Relaxed crystal structures

Cu16Ga16TeSe16S15 (P2), relaxed in r2SCANh:
{"group": "P2", "cell": {"a": 10.933, "b": 11.009, "c": 10.839, "beta": 89.9}, "sites": [["Te", "1a", 0, 0.0082, 0], ["S", "1a", 0, 0.4961, 0], ["S", "1c", 0.5, 0.996, 0], ["S", "1c", 0.5, 0.498, 0], ["S", "1b", 0, 0.0041, 0.5], ["S", "1b", 0, 0.5022, 0.5], ["S", "1d", 0.5, 0.0045, 0.5], ["S", "1d", 0.5, 0.5039, 0.5], ["S", "2e", 0.2508, 0.2461, 0.5006], ["S", "2e", 0.2496, 0.745, 0.501], ["S", "2e", 0.2546, 0.2578, 0.0009], ["S", "2e", 0.2538, 0.7503, 0.0002], ["Cu", "2e", 0.8589, 0.1415, 0.1271], ["Cu", "2e", 0.3756, 0.1249, 0.1115], ["Cu", "2e", 0.377, 0.6244, 0.1127], ["Cu", "2e", 0.8756, 0.626, 0.1106], ["Cu", "2e", 0.3753, 0.375, 0.3898], ["Cu", "2e", 0.8726, 0.3765, 0.3904], ["Cu", "2e", 0.3768, 0.8727, 0.3927], ["Cu", "2e", 0.8766, 0.8743, 0.3892], ["Ga", "2e", 0.135, 0.8677, 0.1303], ["Ga", "2e", 0.6245, 0.8748, 0.1213], ["Ga", "2e", 0.1258, 0.3764, 0.1216], ["Ga", "2e", 0.6229, 0.3778, 0.1219], ["Ga", "2e", 0.1262, 0.1247, 0.3795], ["Ga", "2e", 0.6233, 0.1255, 0.3793], ["Ga", "2e", 0.1253, 0.6226, 0.3805], ["Ga", "2e", 0.6251, 0.6247, 0.3785], ["Se", "2e", 0.2585, -0.0001, 0.255], ["Se", "2e", 0.7506, -0.001, 0.2534], ["Se", "2e", 0.2542, 0.5, 0.2507], ["Se", "2e", 0.7531, 0.5006, 0.2497], ["Se", "2e", 0.9991, 0.2543, 0.2546], ["Se", "2e", 0.4968, 0.2508, 0.2501], ["Se", "2e", 0.9986, 0.747, 0.2527], ["Se", "2e", 0.4972, 0.75, 0.2511]]}

PbCu16Ga16Se16S15 (P2), relaxed in r2SCANh:
{"group": "P2", "cell": {"a": 10.957, "b": 11.038, "c": 10.811, "beta": 89.26}, "sites": [["Pb", "1a", 0, 0.0416, 0], ["S", "1a", 0, 0.4966, 0], ["S", "1c", 0.5, 0.9948, 0], ["S", "1c", 0.5, 0.5009, 0], ["S", "1b", 0, 0.0028, 0.5], ["S", "1b", 0, 0.5019, 0.5], ["S", "1d", 0.5, 0.0053, 0.5], ["S", "1d", 0.5, 0.5039, 0.5], ["S", "2e", 0.2508, 0.2453, 0.502], ["S", "2e", 0.2486, 0.7446, 0.5024], ["S", "2e", 0.2596, 0.2608, 0.0042], ["S", "2e", 0.2558, 0.7474, 0.0021], ["Cu", "2e", 0.8449, 0.1677, 0.1443], ["Cu", "2e", 0.3749, 0.1222, 0.1148], ["Cu", "2e", 0.3787, 0.6265, 0.1159], ["Cu", "2e", 0.8752, 0.6288, 0.1113], ["Cu", "2e", 0.3755, 0.3748, 0.3908], ["Cu", "2e", 0.8727, 0.3774, 0.3904], ["Cu", "2e", 0.3779, 0.8717, 0.3964], ["Cu", "2e", 0.8796, 0.8726, 0.3876], ["Ga", "2e", 0.1299, 0.8771, 0.1184], ["Ga", "2e", 0.625, 0.8721, 0.1181], ["Ga", "2e", 0.127, 0.3803, 0.1214], ["Ga", "2e", 0.6199, 0.3812, 0.1223], ["Ga", "2e", 0.1313, 0.1199, 0.3807], ["Ga", "2e", 0.625, 0.1258, 0.3775], ["Ga", "2e", 0.1244, 0.6248, 0.3797], ["Ga", "2e", 0.6267, 0.6247, 0.3787], ["Se", "2e", 0.2616, -0.005, 0.2582], ["Se", "2e", 0.7559, 0.9979, 0.247], ["Se", "2e", 0.2552, 0.5001, 0.2522], ["Se", "2e", 0.7534, 0.4996, 0.2488], ["Se", "2e", 1.0051, 0.2553, 0.2585], ["Se", "2e", 0.497, 0.25, 0.2501], ["Se", "2e", 1.0017, 0.7474, 0.25], ["Se", "2e", 0.4991, 0.7507, 0.2535]]}

Cu16ZnGa15Se16S15I (P1), relaxed in r2SCANh:
{"group": "P1", "cell": {"a": 10.949, "b": 11.013, "c": 10.844, "alpha": 90, "beta": 89.86, "gamma": 90.04}, "sites": [["I", "1a", 0.0004, 0.0009, 0.0001], ["Zn", "1a", 0.1267, 0.3779, 0.1191], ["S", "1a", -0.0023, 0.4982, 0.9988], ["S", "1a", 0.5007, 0.9959, 0.0001], ["S", "1a", 0.4999, 0.4976, -0.0001], ["S", "1a", 0, 0.0028, 0.5012], ["S", "1a", 0.0004, 0.5015, 0.4999], ["S", "1a", 0.5002, 0.004, 0.4997], ["S", "1a", 0.5005, 0.5043, 0.5006], ["S", "1a", 0.2504, 0.2453, 0.5002], ["S", "1a", 0.749, 0.2457, 0.5], ["S", "1a", 0.2494, 0.7456, 0.5023], ["S", "1a", 0.7507, 0.7454, 0.4985], ["S", "1a", 0.2576, 0.2564, 1.0007], ["S", "1a", 0.745, 0.2591, 0.9978], ["S", "1a", 0.2539, 0.749, -0.0019], ["S", "1a", 0.7455, 0.7499, 0.002], ["Cu", "1a", 0.8521, 0.1518, 0.1355], ["Cu", "1a", 0.1493, 0.1504, 0.8644], ["Cu", "1a", 0.3786, 0.1267, 0.1096], ["Cu", "1a", 0.6221, 0.1275, 0.8894], ["Cu", "1a", 0.3757, 0.6227, 0.1139], ["Cu", "1a", 0.6231, 0.6235, 0.8874], ["Cu", "1a", 0.8752, 0.6244, 0.1104], ["Cu", "1a", 0.1234, 0.6235, 0.8888], ["Cu", "1a", 0.374, 0.3764, 0.3904], ["Cu", "1a", 0.6249, 0.3753, 0.6093], ["Cu", "1a", 0.8743, 0.3743, 0.3896], ["Cu", "1a", 0.1275, 0.3755, 0.6108], ["Cu", "1a", 0.376, 0.8728, 0.3924], ["Cu", "1a", 0.6234, 0.8729, 0.6075], ["Cu", "1a", 0.877, 0.8745, 0.3894], ["Cu", "1a", 0.1238, 0.8742, 0.6108], ["Ga", "1a", 0.1474, 0.8571, 0.1413], ["Ga", "1a", 0.8536, 0.8579, 0.8602], ["Ga", "1a", 0.6229, 0.8756, 0.1227], ["Ga", "1a", 0.3771, 0.8755, 0.8783], ["Ga", "1a", 0.8749, 0.3815, 0.8799], ["Ga", "1a", 0.6226, 0.3783, 0.1225], ["Ga", "1a", 0.3765, 0.3746, 0.8792], ["Ga", "1a", 0.1218, 0.1268, 0.3793], ["Ga", "1a", 0.8749, 0.1255, 0.6193], ["Ga", "1a", 0.6238, 0.126, 0.3792], ["Ga", "1a", 0.3763, 0.126, 0.6199], ["Ga", "1a", 0.1294, 0.6194, 0.3803], ["Ga", "1a", 0.8744, 0.6213, 0.6175], ["Ga", "1a", 0.6247, 0.6244, 0.3785], ["Ga", "1a", 0.3748, 0.6242, 0.6215], ["Se", "1a", 0.2594, 0.0028, 0.2548], ["Se", "1a", 0.7404, 0.0024, 0.7459], ["Se", "1a", 0.7512, 0.9984, 0.2527], ["Se", "1a", 0.2496, 0.9977, 0.7466], ["Se", "1a", 0.2551, 0.5001, 0.2521], ["Se", "1a", 0.7451, 0.5005, 0.7477], ["Se", "1a", 0.7533, 0.5004, 0.2507], ["Se", "1a", 0.2478, 0.5, 0.7507], ["Se", "1a", 1.0004, 0.254, 0.2543], ["Se", "1a", -0.001, 0.2542, 0.7471], ["Se", "1a", 0.4969, 0.2512, 0.2514], ["Se", "1a", 0.5036, 0.251, 0.7478], ["Se", "1a", 0.9988, 0.746, 0.2535], ["Se", "1a", 0.0013, 0.7471, 0.7467], ["Se", "1a", 0.4969, 0.7498, 0.251], ["Se", "1a", 0.5031, 0.7497, 0.7492]]}

Cu16ZnGa15Se16S15I (P1), no spin, relaxed in r2SCANh:
{"group": "P1", "cell": {"a": 10.944, "b": 11.013, "c": 10.84, "alpha": 90.01, "beta": 89.86, "gamma": 89.96}, "sites": [["I", "1a", 0.0003, 0.0003, 0.0007], ["Ga", "1a", 0.1263, 0.3777, 0.1221], ["S", "1a", 0.0007, 0.4954, 0.9994], ["S", "1a", 0.5003, 0.9968, -0.0011], ["S", "1a", 0.5004, 0.497, 0.0003], ["S", "1a", 0.0008, 0.004, 0.5], ["S", "1a", -0.0002, 0.5017, 0.5004], ["S", "1a", 0.5005, 0.0042, 0.5002], ["S", "1a", 0.4977, 0.502, 0.5014], ["S", "1a", 0.2502, 0.2455, 0.5005], ["S", "1a", 0.7492, 0.2464, 0.4997], ["S", "1a", 0.2498, 0.7442, 0.5015], ["S", "1a", 0.7533, 0.7472, 0.5], ["S", "1a", 0.2553, 0.2582, 1.0025], ["S", "1a", 0.7448, 0.2582, 0.9969], ["S", "1a", 0.2538, 0.7502, -0.0027], ["S", "1a", 0.7459, 0.7504, 0.0021], ["Cu", "1a", 0.8514, 0.1499, 0.134], ["Cu", "1a", 0.1479, 0.1493, 0.8664], ["Cu", "1a", 0.3791, 0.1267, 0.111], ["Cu", "1a", 0.6221, 0.1269, 0.8891], ["Cu", "1a", 0.3784, 0.6253, 0.1119], ["Cu", "1a", 0.623, 0.6241, 0.8877], ["Cu", "1a", 0.8749, 0.6231, 0.1106], ["Cu", "1a", 0.124, 0.6246, 0.8896], ["Cu", "1a", 0.3745, 0.3753, 0.3914], ["Cu", "1a", 0.6242, 0.3762, 0.6098], ["Cu", "1a", 0.8709, 0.3773, 0.3886], ["Cu", "1a", 0.1277, 0.3765, 0.6104], ["Cu", "1a", 0.3785, 0.8713, 0.3921], ["Cu", "1a", 0.6245, 0.8723, 0.6073], ["Cu", "1a", 0.8774, 0.8743, 0.3909], ["Cu", "1a", 0.1238, 0.8736, 0.61], ["Ga", "1a", 0.1485, 0.8572, 0.1416], ["Ga", "1a", 0.8524, 0.8574, 0.8594], ["Ga", "1a", 0.6194, 0.8742, 0.1244], ["Ga", "1a", 0.378, 0.8755, 0.8772], ["Ga", "1a", 0.8733, 0.3779, 0.8781], ["Ga", "1a", 0.6263, 0.3802, 0.1245], ["Ga", "1a", 0.3777, 0.3783, 0.8781], ["Ga", "1a", 0.1255, 0.1252, 0.3805], ["Ga", "1a", 0.8745, 0.1254, 0.6186], ["Ga", "1a", 0.6237, 0.1259, 0.379], ["Ga", "1a", 0.377, 0.1258, 0.6201], ["Ga", "1a", 0.126, 0.6211, 0.3821], ["Ga", "1a", 0.873, 0.6251, 0.6165], ["Zn", "1a", 0.6247, 0.6246, 0.3809], ["Ga", "1a", 0.3765, 0.6209, 0.6202], ["Se", "1a", 0.2604, 0.0027, 0.2552], ["Se", "1a", 0.7407, 0.0033, 0.7458], ["Se", "1a", 0.7508, 0.9981, 0.2527], ["Se", "1a", 0.2493, 0.9985, 0.7467], ["Se", "1a", 0.2548, 0.5005, 0.2504], ["Se", "1a", 0.7465, 0.501, 0.7484], ["Se", "1a", 0.7539, 0.5011, 0.249], ["Se", "1a", 0.2464, 0.5005, 0.7514], ["Se", "1a", 1.0003, 0.2538, 0.2539], ["Se", "1a", -0.0003, 0.2537, 0.7461], ["Se", "1a", 0.4978, 0.2518, 0.2506], ["Se", "1a", 0.5026, 0.2508, 0.7495], ["Se", "1a", 0.9987, 0.7466, 0.2524], ["Se", "1a", 0.0023, 0.7469, 0.7483], ["Se", "1a", 0.4962, 0.7498, 0.2499], ["Se", "1a", 0.5028, 0.7493, 0.7482]]}

Cu16CdGa15Se16S15I (P1), relaxed in r2SCANh:
{"group": "P1", "cell": {"a": 10.973, "b": 11.033, "c": 10.885, "alpha": 90.02, "beta": 89.88, "gamma": 89.9}, "sites": [["I", "1a", 0.0006, 0.0007, 0.001], ["Cd", "1a", 0.6245, 0.6247, 0.3817], ["S", "1a", 0.0014, 0.4943, 0.9986], ["S", "1a", 0.4997, 0.9989, 0.9968], ["S", "1a", 0.5008, 0.4962, -0.0005], ["S", "1a", 0.0021, 0.0047, 0.5004], ["S", "1a", -0.0001, 0.5022, 0.5005], ["S", "1a", 0.5005, 0.0041, 0.5006], ["S", "1a", 0.4892, 0.4929, 0.5098], ["S", "1a", 0.2489, 0.245, 0.5009], ["S", "1a", 0.7492, 0.2465, 0.5002], ["S", "1a", 0.2498, 0.7436, 0.5019], ["S", "1a", 0.7619, 0.7563, 0.5085], ["S", "1a", 0.2551, 0.2575, 0.0029], ["S", "1a", 0.7456, 0.256, 0.995], ["S", "1a", 0.2529, 0.7512, 0.9965], ["S", "1a", 0.7456, 0.7513, 0.0012], ["Cu", "1a", 0.8516, 0.1492, 0.1338], ["Cu", "1a", 0.1478, 0.1492, 0.8666], ["Cu", "1a", 0.3791, 0.1267, 0.1116], ["Cu", "1a", 0.6224, 0.1268, 0.8877], ["Cu", "1a", 0.3763, 0.6232, 0.1086], ["Cu", "1a", 0.623, 0.624, 0.8874], ["Cu", "1a", 0.8769, 0.6253, 0.1072], ["Cu", "1a", 0.1239, 0.6247, 0.8916], ["Cu", "1a", 0.3708, 0.3729, 0.3895], ["Cu", "1a", 0.6254, 0.3739, 0.6139], ["Cu", "1a", 0.8726, 0.3756, 0.3901], ["Cu", "1a", 0.1269, 0.3764, 0.6107], ["Cu", "1a", 0.3767, 0.873, 0.3937], ["Cu", "1a", 0.6231, 0.8743, 0.6112], ["Cu", "1a", 0.8812, 0.8766, 0.3889], ["Cu", "1a", 0.1245, 0.8737, 0.6102], ["Ga", "1a", 0.149, 0.8578, 0.1416], ["Ga", "1a", 0.8533, 0.858, 0.8595], ["Ga", "1a", 0.6187, 0.8769, 0.1216], ["Ga", "1a", 0.3777, 0.8759, 0.8769], ["Ga", "1a", 0.8736, 0.3773, 0.8778], ["Ga", "1a", 0.6271, 0.3776, 0.1218], ["Ga", "1a", 0.3769, 0.3776, 0.8786], ["Ga", "1a", 0.1255, 0.1254, 0.3806], ["Ga", "1a", 0.875, 0.1254, 0.6184], ["Ga", "1a", 0.6236, 0.1259, 0.3794], ["Ga", "1a", 0.3765, 0.1259, 0.6199], ["Ga", "1a", 0.1261, 0.6212, 0.3819], ["Ga", "1a", 0.8767, 0.6266, 0.6196], ["Ga", "1a", 0.1259, 0.3769, 0.1221], ["Ga", "1a", 0.373, 0.619, 0.6232], ["Se", "1a", 0.2599, 0.0036, 0.2553], ["Se", "1a", 0.7419, 0.0043, 0.7468], ["Se", "1a", 0.7503, 0.998, 0.2526], ["Se", "1a", 0.2493, 0.9987, 0.7465], ["Se", "1a", 0.2543, 0.5003, 0.2496], ["Se", "1a", 0.7478, 0.5017, 0.7485], ["Se", "1a", 0.762, 0.4941, 0.2407], ["Se", "1a", 0.2437, 0.4995, 0.7542], ["Se", "1a", 0.0005, 0.2529, 0.2539], ["Se", "1a", 0, 0.2534, 0.746], ["Se", "1a", 0.4983, 0.252, 0.2505], ["Se", "1a", 0.5014, 0.2496, 0.7506], ["Se", "1a", 0.9993, 0.7467, 0.2516], ["Se", "1a", 0.005, 0.7479, 0.7509], ["Se", "1a", 0.4881, 0.757, 0.2416], ["Se", "1a", 0.5015, 0.7484, 0.7482]]}

Cu16ZnGa15Se16S15At (P1), relaxed in r2SCANh:
{"group": "P1", "cell": {"a": 10.965, "b": 11.022, "c": 10.849, "alpha": 90, "beta": 89.84, "gamma": 90.03}, "sites": [["At", "1a", 0.0006, 0.0051, 0.0004], ["Zn", "1a", 0.1272, 0.3783, 0.1187], ["S", "1a", 0.9977, 0.4982, 0.9988], ["S", "1a", 0.5007, 0.9957, 0.0001], ["S", "1a", 0.5, 0.4981, 0], ["S", "1a", 0, 0.0026, 0.5012], ["S", "1a", 0.0004, 0.5009, 0.5], ["S", "1a", 0.5002, 0.0038, 0.4997], ["S", "1a", 0.5005, 0.5043, 0.5006], ["S", "1a", 0.2507, 0.2451, 0.5003], ["S", "1a", 0.7487, 0.2455, 0.4998], ["S", "1a", 0.2493, 0.7452, 0.5025], ["S", "1a", 0.7509, 0.745, 0.4984], ["S", "1a", 0.2588, 0.2572, 0.0005], ["S", "1a", 0.7438, 0.2599, 0.9978], ["S", "1a", 0.2547, 0.7482, 0.9982], ["S", "1a", 0.7449, 0.7492, 0.0018], ["Cu", "1a", 0.8467, 0.158, 0.142], ["Cu", "1a", 0.1548, 0.1565, 0.8578], ["Cu", "1a", 0.3786, 0.1264, 0.1098], ["Cu", "1a", 0.622, 0.1271, 0.889], ["Cu", "1a", 0.376, 0.6226, 0.1144], ["Cu", "1a", 0.6228, 0.6235, 0.887], ["Cu", "1a", 0.8751, 0.6243, 0.1104], ["Cu", "1a", 0.1235, 0.6234, 0.8887], ["Cu", "1a", 0.374, 0.3764, 0.3905], ["Cu", "1a", 0.6249, 0.3753, 0.609], ["Cu", "1a", 0.8739, 0.3741, 0.3896], ["Cu", "1a", 0.1282, 0.3755, 0.6107], ["Cu", "1a", 0.3764, 0.872, 0.3929], ["Cu", "1a", 0.6232, 0.8723, 0.607], ["Cu", "1a", 0.8776, 0.874, 0.3892], ["Cu", "1a", 0.1232, 0.8737, 0.6109], ["Ga", "1a", 0.1484, 0.856, 0.1421], ["Ga", "1a", 0.853, 0.8571, 0.8597], ["Ga", "1a", 0.623, 0.8754, 0.1225], ["Ga", "1a", 0.3771, 0.8752, 0.8785], ["Ga", "1a", 0.8745, 0.3819, 0.8801], ["Ga", "1a", 0.6218, 0.3789, 0.1228], ["Ga", "1a", 0.3776, 0.3753, 0.879], ["Ga", "1a", 0.1225, 0.1261, 0.3797], ["Ga", "1a", 0.8743, 0.125, 0.6189], ["Ga", "1a", 0.6231, 0.1259, 0.3795], ["Ga", "1a", 0.377, 0.1259, 0.6197], ["Ga", "1a", 0.1293, 0.6188, 0.3808], ["Ga", "1a", 0.8745, 0.6207, 0.6172], ["Ga", "1a", 0.6248, 0.6242, 0.3787], ["Ga", "1a", 0.3747, 0.6241, 0.6215], ["Se", "1a", 0.2602, 0.0022, 0.2558], ["Se", "1a", 0.7397, 0.0018, 0.7451], ["Se", "1a", 0.7506, 0.9983, 0.2535], ["Se", "1a", 0.2503, 0.9975, 0.7457], ["Se", "1a", 0.2553, 0.5001, 0.2523], ["Se", "1a", 0.7449, 0.5004, 0.7476], ["Se", "1a", 0.7533, 0.5003, 0.2508], ["Se", "1a", 0.248, 0.4998, 0.7507], ["Se", "1a", 0.0017, 0.2548, 0.2553], ["Se", "1a", 0.9979, 0.255, 0.746], ["Se", "1a", 0.4966, 0.2512, 0.2515], ["Se", "1a", 0.5039, 0.251, 0.7477], ["Se", "1a", 0.9993, 0.7451, 0.2541], ["Se", "1a", 0.0009, 0.7462, 0.7463], ["Se", "1a", 0.4973, 0.7497, 0.2513], ["Se", "1a", 0.5029, 0.7496, 0.749]]}

Cu16CdGa15Se16S15At (P1), relaxed in r2SCANh:
{"group": "P1", "cell": {"a": 10.984, "b": 11.044, "c": 10.894, "alpha": 90.02, "beta": 89.88, "gamma": 89.9}, "sites": [["At", "1a", 0.0006, 0.0041, 0.0013], ["Cd", "1a", 0.6245, 0.6246, 0.3816], ["S", "1a", 0.0015, 0.4945, 0.9986], ["S", "1a", 0.4997, 0.9988, 0.9968], ["S", "1a", 0.5009, 0.4968, -0.0004], ["S", "1a", 0.0021, 0.0047, 0.5005], ["S", "1a", 0, 0.5015, 0.5007], ["S", "1a", 0.5006, 0.0041, 0.5007], ["S", "1a", 0.4893, 0.4928, 0.5099], ["S", "1a", 0.2492, 0.2448, 0.5012], ["S", "1a", 0.7491, 0.2464, 0.5001], ["S", "1a", 0.2498, 0.7434, 0.5022], ["S", "1a", 0.7621, 0.756, 0.5082], ["S", "1a", 0.2564, 0.2583, 0.003], ["S", "1a", 0.7445, 0.2569, 0.995], ["S", "1a", 0.2537, 0.7504, 0.9965], ["S", "1a", 0.7449, 0.7504, 0.0012], ["Cu", "1a", 0.8463, 0.1549, 0.1396], ["Cu", "1a", 0.1532, 0.1548, 0.8609], ["Cu", "1a", 0.3791, 0.1263, 0.1117], ["Cu", "1a", 0.6227, 0.1264, 0.8878], ["Cu", "1a", 0.3766, 0.6231, 0.1089], ["Cu", "1a", 0.6226, 0.6239, 0.8871], ["Cu", "1a", 0.8771, 0.6255, 0.1073], ["Cu", "1a", 0.1239, 0.625, 0.8914], ["Cu", "1a", 0.371, 0.3726, 0.3899], ["Cu", "1a", 0.6254, 0.3737, 0.6136], ["Cu", "1a", 0.8725, 0.3755, 0.3904], ["Cu", "1a", 0.1274, 0.3763, 0.6107], ["Cu", "1a", 0.3769, 0.8725, 0.3946], ["Cu", "1a", 0.6229, 0.8738, 0.6104], ["Cu", "1a", 0.8815, 0.8766, 0.3888], ["Cu", "1a", 0.1242, 0.8735, 0.6103], ["Ga", "1a", 0.1502, 0.8566, 0.1424], ["Ga", "1a", 0.8523, 0.8567, 0.8588], ["Ga", "1a", 0.6187, 0.8767, 0.1215], ["Ga", "1a", 0.3778, 0.8757, 0.8771], ["Ga", "1a", 0.8733, 0.3778, 0.8781], ["Ga", "1a", 0.6266, 0.3783, 0.1221], ["Ga", "1a", 0.3778, 0.3781, 0.8785], ["Ga", "1a", 0.126, 0.1249, 0.3809], ["Ga", "1a", 0.8745, 0.1249, 0.6183], ["Ga", "1a", 0.6231, 0.126, 0.3797], ["Ga", "1a", 0.3771, 0.1258, 0.6198], ["Ga", "1a", 0.1262, 0.6206, 0.3825], ["Ga", "1a", 0.8767, 0.6261, 0.6191], ["Ga", "1a", 0.1264, 0.3774, 0.1219], ["Ga", "1a", 0.373, 0.6188, 0.6233], ["Se", "1a", 0.2607, 0.0031, 0.2563], ["Se", "1a", 0.7412, 0.0038, 0.746], ["Se", "1a", 0.7497, 0.998, 0.2534], ["Se", "1a", 0.25, 0.9987, 0.7457], ["Se", "1a", 0.2546, 0.5003, 0.25], ["Se", "1a", 0.7476, 0.5017, 0.7482], ["Se", "1a", 0.762, 0.4941, 0.2408], ["Se", "1a", 0.2439, 0.4994, 0.7543], ["Se", "1a", 0.0015, 0.2537, 0.2547], ["Se", "1a", 0.9991, 0.2542, 0.7452], ["Se", "1a", 0.4982, 0.2521, 0.2506], ["Se", "1a", 0.5017, 0.2496, 0.7507], ["Se", "1a", 0, 0.746, 0.2523], ["Se", "1a", 0.0046, 0.7471, 0.7503], ["Se", "1a", 0.4882, 0.757, 0.2418], ["Se", "1a", 0.5014, 0.7484, 0.748]]}

Cu15PdGa16Se16S15I (P1), relaxed in r2SCANh:
{"group": "P1", "cell": {"a": 11.023, "b": 10.999, "c": 10.819, "alpha": 90.29, "beta": 89.84, "gamma": 89.94}, "sites": [["I", "1a", 0.0007, 0.0004, -0.0006], ["Pd", "1a", 0.8651, 0.575, 0.0674], ["S", "1a", 0.0367, 0.489, 0.9844], ["S", "1a", 0.5017, 0.9985, -0.0008], ["S", "1a", 0.5001, 0.4966, 0.0013], ["S", "1a", -0.0005, 0.0052, 0.5004], ["S", "1a", 0.0013, 0.501, 0.5012], ["S", "1a", 0.4996, 0.0033, 0.5002], ["S", "1a", 0.5013, 0.5054, 0.4988], ["S", "1a", 0.2483, 0.2469, 0.5035], ["S", "1a", 0.7502, 0.2447, 0.4994], ["S", "1a", 0.2489, 0.7457, 0.501], ["S", "1a", 0.7521, 0.7463, 0.4972], ["S", "1a", 0.2616, 0.2526, 0.001], ["S", "1a", 0.7406, 0.2571, 1.0007], ["S", "1a", 0.2589, 0.7541, 1.0004], ["S", "1a", 0.7432, 0.751, 0.998], ["Cu", "1a", 0.8521, 0.1506, 0.1347], ["Cu", "1a", 0.1437, 0.1591, 0.8601], ["Cu", "1a", 0.3789, 0.1226, 0.1128], ["Cu", "1a", 0.6234, 0.1263, 0.8868], ["Cu", "1a", 0.3777, 0.6239, 0.114], ["Cu", "1a", 0.6206, 0.6232, 0.8867], ["Cu", "1a", 0.1389, 0.6363, 0.8802], ["Cu", "1a", 0.375, 0.374, 0.394], ["Cu", "1a", 0.6242, 0.3741, 0.6065], ["Cu", "1a", 0.8746, 0.3746, 0.3918], ["Cu", "1a", 0.1208, 0.3715, 0.6182], ["Cu", "1a", 0.3763, 0.872, 0.3918], ["Cu", "1a", 0.6237, 0.8722, 0.6073], ["Cu", "1a", 0.8815, 0.872, 0.3866], ["Cu", "1a", 0.1228, 0.8756, 0.6101], ["Ga", "1a", 0.1433, 0.856, 0.1429], ["Ga", "1a", 0.851, 0.8585, 0.8595], ["Ga", "1a", 0.6243, 0.8759, 0.1191], ["Ga", "1a", 0.3774, 0.8799, 0.8774], ["Ga", "1a", 0.8596, 0.4056, 0.905], ["Ga", "1a", 0.6191, 0.3745, 0.1266], ["Ga", "1a", 0.3788, 0.3773, 0.8776], ["Ga", "1a", 0.1249, 0.1255, 0.3822], ["Ga", "1a", 0.878, 0.1304, 0.6237], ["Ga", "1a", 0.6247, 0.124, 0.3807], ["Ga", "1a", 0.3755, 0.1257, 0.6201], ["Ga", "1a", 0.1244, 0.6224, 0.3808], ["Ga", "1a", 0.8734, 0.6215, 0.6175], ["Ga", "1a", 0.136, 0.3733, 0.1229], ["Ga", "1a", 0.3764, 0.6253, 0.619], ["Ga", "1a", 0.6268, 0.6242, 0.3772], ["Se", "1a", 0.258, 0.0014, 0.2554], ["Se", "1a", 0.7417, 0.0031, 0.743], ["Se", "1a", 0.752, 0.9976, 0.2528], ["Se", "1a", 0.2471, 1.0014, 0.7476], ["Se", "1a", 0.2581, 0.5001, 0.2548], ["Se", "1a", 0.7415, 0.5021, 0.7438], ["Se", "1a", 0.7506, 0.4943, 0.2528], ["Se", "1a", 0.2517, 0.4996, 0.7461], ["Se", "1a", 0.0028, 0.2546, 0.2526], ["Se", "1a", -0.0132, 0.2638, 0.7572], ["Se", "1a", 0.4945, 0.2474, 0.2549], ["Se", "1a", 0.5038, 0.2507, 0.7471], ["Se", "1a", -0.0036, 0.74, 0.2483], ["Se", "1a", 0.0007, 0.7477, 0.7466], ["Se", "1a", 0.4995, 0.7509, 0.2503], ["Se", "1a", 0.5014, 0.7515, 0.7485]]}

Cu16CdGa15Se16S15At (P1), relaxed in PBEsol:
{"group": "P1", "cell": {"a": 10.903, "b": 10.943, "c": 10.886, "alpha": 90.02, "beta": 89.9, "gamma": 89.88}, "sites": [["At", "1a", 0.0005, 0.006, 0.0012], ["Cd", "1a", 0.6244, 0.6251, 0.3819], ["S", "1a", 0.0014, 0.4985, 0.9985], ["S", "1a", 0.4998, 1.0017, 0.9978], ["S", "1a", 0.5007, 0.5003, -0.0003], ["S", "1a", 0.0024, 0.001, 0.5005], ["S", "1a", -0.0005, 0.4981, 0.5004], ["S", "1a", 0.5005, -0.0002, 0.5006], ["S", "1a", 0.4903, 0.4901, 0.5083], ["S", "1a", 0.2486, 0.2482, 0.501], ["S", "1a", 0.7491, 0.2499, 0.5003], ["S", "1a", 0.25, 0.7471, 0.5019], ["S", "1a", 0.7611, 0.7591, 0.5072], ["S", "1a", 0.257, 0.255, 0.0031], ["S", "1a", 0.7435, 0.2542, 0.9956], ["S", "1a", 0.2534, 0.7459, 0.9956], ["S", "1a", 0.7451, 0.7458, 0.002], ["Cu", "1a", 0.8467, 0.1532, 0.1375], ["Cu", "1a", 0.1523, 0.1531, 0.8632], ["Cu", "1a", 0.3789, 0.126, 0.1118], ["Cu", "1a", 0.6223, 0.1262, 0.8885], ["Cu", "1a", 0.3754, 0.6229, 0.1085], ["Cu", "1a", 0.6229, 0.6239, 0.8875], ["Cu", "1a", 0.8773, 0.625, 0.1074], ["Cu", "1a", 0.1239, 0.6244, 0.8904], ["Cu", "1a", 0.3702, 0.3723, 0.3902], ["Cu", "1a", 0.6254, 0.3734, 0.6127], ["Cu", "1a", 0.872, 0.3758, 0.3913], ["Cu", "1a", 0.127, 0.3765, 0.6099], ["Cu", "1a", 0.3765, 0.8724, 0.3945], ["Cu", "1a", 0.6232, 0.8741, 0.6107], ["Cu", "1a", 0.8824, 0.8764, 0.389], ["Cu", "1a", 0.1242, 0.8733, 0.6101], ["Ga", "1a", 0.1501, 0.8553, 0.1423], ["Ga", "1a", 0.8519, 0.8556, 0.8588], ["Ga", "1a", 0.6191, 0.8759, 0.122], ["Ga", "1a", 0.3779, 0.8754, 0.8774], ["Ga", "1a", 0.8729, 0.3781, 0.8783], ["Ga", "1a", 0.6258, 0.3786, 0.123], ["Ga", "1a", 0.378, 0.3779, 0.8781], ["Ga", "1a", 0.1256, 0.1248, 0.3802], ["Ga", "1a", 0.8747, 0.1247, 0.6187], ["Ga", "1a", 0.6232, 0.1257, 0.38], ["Ga", "1a", 0.3769, 0.1255, 0.6195], ["Ga", "1a", 0.1259, 0.6208, 0.3822], ["Ga", "1a", 0.8759, 0.626, 0.6187], ["Ga", "1a", 0.1263, 0.3774, 0.1217], ["Ga", "1a", 0.3737, 0.6191, 0.6227], ["Se", "1a", 0.2642, 0.003, 0.256], ["Se", "1a", 0.7374, 0.0041, 0.7464], ["Se", "1a", 0.7532, 0.9974, 0.2539], ["Se", "1a", 0.2467, 0.9983, 0.7457], ["Se", "1a", 0.2581, 0.5002, 0.2501], ["Se", "1a", 0.7434, 0.5015, 0.7477], ["Se", "1a", 0.7642, 0.495, 0.2421], ["Se", "1a", 0.2411, 0.4991, 0.7531], ["Se", "1a", -0.0026, 0.2543, 0.2548], ["Se", "1a", 1.0026, 0.2547, 0.7455], ["Se", "1a", 0.4943, 0.252, 0.2511], ["Se", "1a", 0.5054, 0.2494, 0.7501], ["Se", "1a", -0.0045, 0.7455, 0.2521], ["Se", "1a", 0.0078, 0.7468, 0.7494], ["Se", "1a", 0.4852, 0.7558, 0.2426], ["Se", "1a", 0.5053, 0.7483, 0.7479]]}
